Relaxed structures: P-3m1 Sc2C(10-10) on P63/mmc SrCuAs(11-20)

7 cells of Sc2C(10-10) on 2 of SrCuAs(11-20), with [2-423] along [0001]; the film is strained by −1.5% and −3.3% in the plane and +1.0% along its normal. The learned potential PET-MAD placed the film on the substrate, for up to three pairs of terminations. DFT then relaxed up to 6 Å on each side of the interface, with the rest of the substrate held and the rest of the film rigid, and the same atoms of each slab alone.

The interface (44 As, 28 C, 44 Cu, 56 Sc and 44 Sr atoms), relaxed in r2SCAN+rVV10:
216
Lattice="0 8.5123 0 -14.6946 0 0 0 0 48" pbc="T T F"
As -12.395 2.123 7.107
As -5.048 2.123 7.107
Sr -7.347 4.257 7.144
Sr 0 4.257 7.144
As -9.645 6.378 7.108
As -2.297 6.378 7.108
Sr -14.692 8.511 7.144
Sr -7.344 8.511 7.144
Cu -10.106 2.126 7.471
Cu -2.759 2.126 7.471
Cu -11.939 6.377 7.469
Cu -4.592 6.377 7.469
As -8.53 2.127 9.234
As -1.183 2.127 9.234
As -13.511 6.384 9.239
As -6.163 6.384 9.239
Cu -13.422 2.129 9.264
Cu -6.075 2.129 9.264
Sr -11.022 4.254 9.274
Sr -3.675 4.254 9.274
Cu -8.618 6.385 9.265
Cu -1.271 6.385 9.265
Sr -11.022 8.511 9.271
Sr -3.675 8.511 9.271
Sr -7.349 0 11.383
Sr -0.002 0 11.383
As -12.252 2.125 11.392
Cu -9.8 2.128 11.372
As -4.904 2.125 11.392
Cu -2.453 2.128 11.372
Sr -7.346 4.254 11.384
Sr 0.001 4.254 11.384
Cu -12.24 6.385 11.373
As -9.789 6.382 11.393
Cu -4.892 6.385 11.373
As -2.442 6.382 11.393
Sr -11.021 0 13.485
Sr -3.674 0 13.485
Cu -13.47 2.128 13.485
As -8.572 2.128 13.485
Cu -6.123 2.128 13.485
As -1.225 2.128 13.485
Sr -11.021 4.256 13.485
Sr -3.674 4.256 13.485
As -13.47 6.384 13.485
Cu -8.572 6.384 13.485
As -6.123 6.384 13.485
Cu -1.225 6.384 13.485
Sr -7.347 0 15.606
Sr 0 0 15.606
As -12.245 2.128 15.606
Cu -9.796 2.128 15.606
As -4.898 2.128 15.606
Cu -2.449 2.128 15.606
Sr -7.347 4.256 15.606
Sr 0 4.256 15.606
Cu -12.245 6.384 15.606
As -9.796 6.384 15.606
Cu -4.898 6.384 15.606
As -2.449 6.384 15.606
Sr -11.021 0 17.727
Sr -3.674 0 17.727
Cu -13.47 2.128 17.727
As -8.572 2.128 17.727
Cu -6.123 2.128 17.727
As -1.225 2.128 17.727
Sr -11.021 4.256 17.727
Sr -3.674 4.256 17.727
As -13.47 6.384 17.727
Cu -8.572 6.384 17.727
As -6.123 6.384 17.727
Cu -1.225 6.384 17.727
Sr -7.347 0 19.848
Sr 0 0 19.848
As -12.245 2.128 19.848
Cu -9.796 2.128 19.848
As -4.898 2.128 19.848
Cu -2.449 2.128 19.848
Sr -7.347 4.256 19.848
Sr 0 4.256 19.848
Cu -12.245 6.384 19.848
As -9.796 6.384 19.848
Cu -4.898 6.384 19.848
As -2.449 6.384 19.848
Sr -11.021 0 21.969
Sr -3.674 0 21.969
Cu -13.47 2.128 21.969
As -8.572 2.128 21.969
Cu -6.123 2.128 21.969
As -1.225 2.128 21.969
Sr -11.021 4.256 21.969
Sr -3.674 4.256 21.969
As -13.47 6.384 21.969
Cu -8.572 6.384 21.969
As -6.123 6.384 21.969
Cu -1.225 6.384 21.969
Sr -14.666 4.213 24.048
As -2.475 6.4 24.033
Sr -14.659 8.495 24.044
Sr -7.375 0.039 24.052
As -12.204 2.122 24.124
As -4.882 2.105 24.069
Cu -2.43 2.114 24.063
Cu -9.784 2.154 24.139
Sr -7.384 4.259 24.067
Cu -12.227 6.348 24.102
As -9.812 6.397 24.104
Cu -4.877 6.382 24.059
Cu -1.219 6.245 26.029
Cu -6.126 2.242 26.135
As -6.12 6.332 26.119
Cu -8.551 6.417 26.144
As -1.209 2.129 26.163
Cu -13.478 2.159 26.185
Sr -3.657 4.159 26.165
As -13.477 6.215 26.162
Sr -3.597 0.112 26.255
As -8.549 2.208 26.251
Sr -11.022 0.073 26.427
Sr -11.035 4.275 26.449
Sr -14.691 8.292 27.857
Sr -7.022 0.032 27.965
Cu -4.808 6.281 28.074
As -2.476 6.269 28.117
As -9.48 6.695 28.342
As -12.656 2.109 28.511
As -5.016 2.392 28.453
Sr -0.302 4.175 28.472
Sr -7.524 4.346 28.536
Cu -3.433 1.552 30.014
Cu -12.155 0.41 30.174
Sc -11.255 6.285 30.306
Sc -4.485 4.704 30.385
Cu -14.047 6.946 30.468
Sc -2.371 7.172 30.574
Sc -8.941 8.378 30.575
Sc -0.176 1.126 30.705
Sc -6.396 2.142 30.831
Sc -12.772 3.435 30.851
C -6.456 4.267 31.344
C -2.319 0.713 31.392
C -8.524 1.831 31.44
C -0.169 3.111 31.514
C -12.899 5.537 31.475
C -4.261 6.59 31.506
C -10.834 8.061 31.504
Sc -8.487 3.925 32.239
Sc -6.364 6.356 32.154
Sc -4.319 0.203 32.348
Sc -2.231 2.763 32.322
Sc -10.605 1.586 32.378
Sc -0.184 5.144 32.385
Sc -12.831 7.724 32.516
Sc -7.757 1.124 33.438
Sc -5.639 3.632 33.417
Sc -11.972 4.884 33.44
Sc -9.925 7.269 33.416
Sc -1.489 8.482 33.406
Sc -14.055 2.393 33.504
Sc -3.545 5.98 33.488
C -9.802 0.801 34.349
C -1.42 2.014 34.338
C -7.693 3.228 34.291
C -5.613 5.676 34.308
C -3.498 8.091 34.34
C -13.993 4.472 34.373
C -11.912 6.908 34.387
Sc -9.702 2.862 35.244
Sc -7.62 5.285 35.208
Sc -11.809 0.444 35.309
Sc -3.423 1.635 35.254
Sc -1.331 4.063 35.275
Sc -13.937 6.503 35.311
Sc -5.517 7.703 35.257
Sc -8.953 0.065 36.316
Sc -0.556 1.281 36.316
Sc -6.853 2.497 36.316
Sc -13.151 3.713 36.316
Sc -4.754 4.929 36.316
Sc -11.052 6.145 36.316
Sc -2.655 7.361 36.316
C -2.543 0.874 37.272
C -8.841 2.09 37.272
C -0.444 3.306 37.272
C -6.742 4.522 37.272
C -13.039 5.738 37.272
C -4.643 6.954 37.272
C -10.94 8.17 37.272
Sc -4.588 0.514 38.168
Sc -10.885 1.731 38.168
Sc -2.488 2.947 38.168
Sc -8.786 4.163 38.168
Sc -0.389 5.379 38.168
Sc -6.687 6.595 38.168
Sc -12.985 7.811 38.168
Sc -1.715 0.148 39.28
Sc -8.012 1.364 39.28
Sc -14.31 2.58 39.28
Sc -5.913 3.796 39.28
Sc -12.211 5.013 39.28
Sc -3.814 6.229 39.28
Sc -10.112 7.445 39.28
C -10.08 1.024 40.138
C -1.683 2.24 40.138
C -7.981 3.456 40.138
C -14.278 4.672 40.138
C -5.881 5.888 40.138
C -12.179 7.104 40.138
C -3.782 8.32 40.138
Sc -11.992 0.551 40.953
Sc -3.595 1.767 40.953
Sc -9.893 2.983 40.953
Sc -1.496 4.199 40.953
Sc -7.793 5.415 40.953
Sc -14.091 6.631 40.953
Sc -5.694 7.847 40.953

The strained slab of P-3m1 Sc2C(10-10) alone (28 C and 56 Sc atoms), relaxed in r2SCAN+rVV10:
84
Lattice="0 8.5123 0 -14.6946 0 0 0 0 24" pbc="T T F"
Sc -0.253 1.042 6.836
Sc -6.551 2.26 6.835
Sc -12.848 3.475 6.836
Sc -4.452 4.691 6.836
Sc -10.75 5.908 6.835
Sc -2.352 7.123 6.836
Sc -8.65 8.339 6.836
C -2.165 0.57 7.653
C -8.462 1.786 7.653
C -0.065 3.002 7.653
C -6.364 4.218 7.653
C -12.661 5.434 7.653
C -4.264 6.651 7.653
C -10.562 7.867 7.653
Sc -4.249 0.25 8.488
Sc -10.546 1.466 8.489
Sc -2.149 2.682 8.489
Sc -8.447 3.898 8.488
Sc -0.05 5.114 8.489
Sc -6.348 6.33 8.489
Sc -12.646 7.546 8.489
Sc -7.674 1.108 9.655
Sc -13.972 2.323 9.655
Sc -5.575 3.539 9.655
Sc -11.873 4.755 9.654
Sc -3.476 5.972 9.655
Sc -9.773 7.188 9.654
Sc -1.377 8.404 9.655
C -9.727 0.753 10.508
C -1.33 1.97 10.508
C -7.627 3.186 10.509
C -13.925 4.402 10.509
C -5.528 5.618 10.509
C -11.826 6.833 10.509
C -3.429 8.05 10.509
Sc -11.746 0.37 11.434
Sc -3.349 1.587 11.434
Sc -9.647 2.803 11.434
Sc -1.25 4.019 11.434
Sc -7.548 5.235 11.435
Sc -13.845 6.451 11.434
Sc -5.448 7.667 11.434
Sc -8.889 0.02 12.495
Sc -0.492 1.236 12.495
Sc -6.789 2.452 12.495
Sc -13.087 3.668 12.495
Sc -4.69 4.884 12.495
Sc -10.988 6.1 12.495
Sc -2.591 7.316 12.495
C -2.479 0.829 13.451
C -8.777 2.045 13.451
C -0.38 3.261 13.451
C -6.678 4.477 13.451
C -12.976 5.693 13.451
C -4.579 6.909 13.451
C -10.876 8.125 13.451
Sc -4.524 0.47 14.347
Sc -10.821 1.686 14.347
Sc -2.424 2.902 14.347
Sc -8.722 4.118 14.347
Sc -0.325 5.334 14.347
Sc -6.623 6.55 14.347
Sc -12.921 7.766 14.347
Sc -1.651 0.103 15.46
Sc -7.949 1.319 15.46
Sc -14.246 2.535 15.46
Sc -5.849 3.752 15.46
Sc -12.147 4.968 15.46
Sc -3.75 6.184 15.46
Sc -10.048 7.4 15.46
C -10.016 0.979 16.318
C -1.619 2.195 16.318
C -7.917 3.411 16.318
C -14.214 4.627 16.318
C -5.818 5.843 16.318
C -12.115 7.059 16.318
C -3.718 8.275 16.318
Sc -11.928 0.506 17.133
Sc -3.531 1.722 17.133
Sc -9.829 2.938 17.133
Sc -1.432 4.154 17.133
Sc -7.729 5.37 17.133
Sc -14.027 6.586 17.133
Sc -5.63 7.802 17.133
